Relaxed surfaces of Ti6C5 (C2/m)

Miller indices refer to the conventional cell with roughly a = 5.3 Å, b = 9.2 Å, c = 5.3 Å, beta = 109.7°. A slab's termination, or an adsorbate's site, needn't be the most stable one. Unless it was free, the lattice is the bulk crystal's, which may come from another functional.

A (131) slab (25 C and 30 Ti atoms), relaxed in r2SCAN:
55
Lattice="6.8475 0 0 2.7512 8.2394 0 0 0 23.5425" pbc="T T F"
Ti 4.835 0.704 7.45
C 5.467 2.758 7.385
C 1.383 4.135 7.426
C 6.853 6.871 7.394
C 2.757 8.224 7.397
C 2.769 1.367 7.456
Ti 7.501 2.039 7.547
Ti 3.416 3.295 7.54
Ti 6.281 4.753 7.503
Ti 8.806 6.263 7.534
Ti 4.877 7.679 7.543
Ti 1.404 4.129 9.535
C 7.523 2.059 9.61
Ti 5.534 2.842 9.624
C 3.439 3.42 9.588
C 6.178 4.802 9.593
C 8.903 6.197 9.586
Ti 6.823 6.764 9.633
C 4.82 7.564 9.594
Ti 2.819 8.206 9.597
Ti 2.657 1.427 9.66
Ti 4.086 5.477 9.687
Ti 4.829 7.572 11.687
C 0 0 11.771
C 2.741 1.381 11.779
Ti 7.494 1.954 11.779
C 5.486 2.75 11.772
Ti 3.511 3.38 11.754
Ti 6.088 4.86 11.788
C 4.113 5.49 11.77
Ti 2.104 6.285 11.763
C 6.858 6.858 11.763
Ti 4.77 0.668 11.856
Ti 6.78 0.034 13.945
C 4.779 0.675 13.948
Ti 2.775 1.476 13.909
Ti 5.512 2.763 13.856
C 3.421 3.437 13.95
Ti 4.065 5.397 13.918
C 2.076 6.18 13.932
Ti 6.941 6.813 13.882
C 0.696 2.042 13.957
Ti 8.194 4.11 14.008
C 6.159 4.82 13.954
Ti 4.722 0.561 16
Ti 0.793 1.977 16.009
Ti 3.318 3.486 16.039
Ti 6.183 4.945 16.003
Ti 2.098 6.201 15.996
C 6.842 0.016 16.146
C 2.745 1.368 16.149
C 8.215 4.104 16.117
C 6.83 6.873 16.087
Ti 4.764 7.535 16.093
C 4.132 5.482 16.158

A (10-1) slab (25 C and 30 Ti atoms), relaxed in r2SCAN:
55
Lattice="6.1265 0 0 0 9.1807 0 0 0 23.6195" pbc="T T F"
C 1.542 1.547 7.432
C 4.605 4.59 7.439
C 1.542 7.634 7.432
Ti 3.046 0 7.455
C 4.586 1.527 7.461
Ti 6.056 2.968 7.537
Ti 6.056 6.213 7.537
C 4.586 7.653 7.461
Ti 0.004 0 7.605
Ti 3.122 2.952 7.579
Ti 3.122 6.228 7.579
Ti 4.602 4.59 9.531
C 0.004 0 9.639
Ti 1.482 1.592 9.632
C 3.062 3.045 9.624
C 6.125 3.06 9.623
C 3.062 6.136 9.624
C 6.125 6.121 9.623
Ti 1.482 7.589 9.632
Ti 4.647 1.595 9.695
Ti 1.533 4.59 9.742
Ti 4.647 7.586 9.695
Ti 0.008 0 11.708
C 1.533 1.532 11.81
C 4.596 1.538 11.81
Ti 0.052 2.983 11.833
Ti 3.014 2.983 11.786
C 1.533 4.59 11.81
Ti 0.052 6.197 11.833
Ti 3.014 6.197 11.786
C 1.533 7.648 11.81
C 4.596 7.643 11.81
Ti 3.058 0 11.912
Ti 4.546 1.595 13.924
Ti 1.533 4.59 13.878
Ti 4.546 7.586 13.924
C 3.062 0 13.98
Ti 1.584 1.592 13.988
C 0.004 3.045 13.996
C 3.067 3.06 13.996
C 0.004 6.136 13.996
C 3.067 6.121 13.996
Ti 1.584 7.589 13.988
Ti 4.591 4.59 14.088
Ti 3.062 0 16.015
Ti 6.071 2.952 16.04
Ti 6.071 6.228 16.04
Ti 3.136 2.968 16.083
Ti 3.136 6.213 16.083
Ti 0.02 0 16.165
C 1.524 1.547 16.188
C 4.606 1.527 16.159
C 4.587 4.59 16.181
C 1.524 7.634 16.188
C 4.606 7.653 16.159
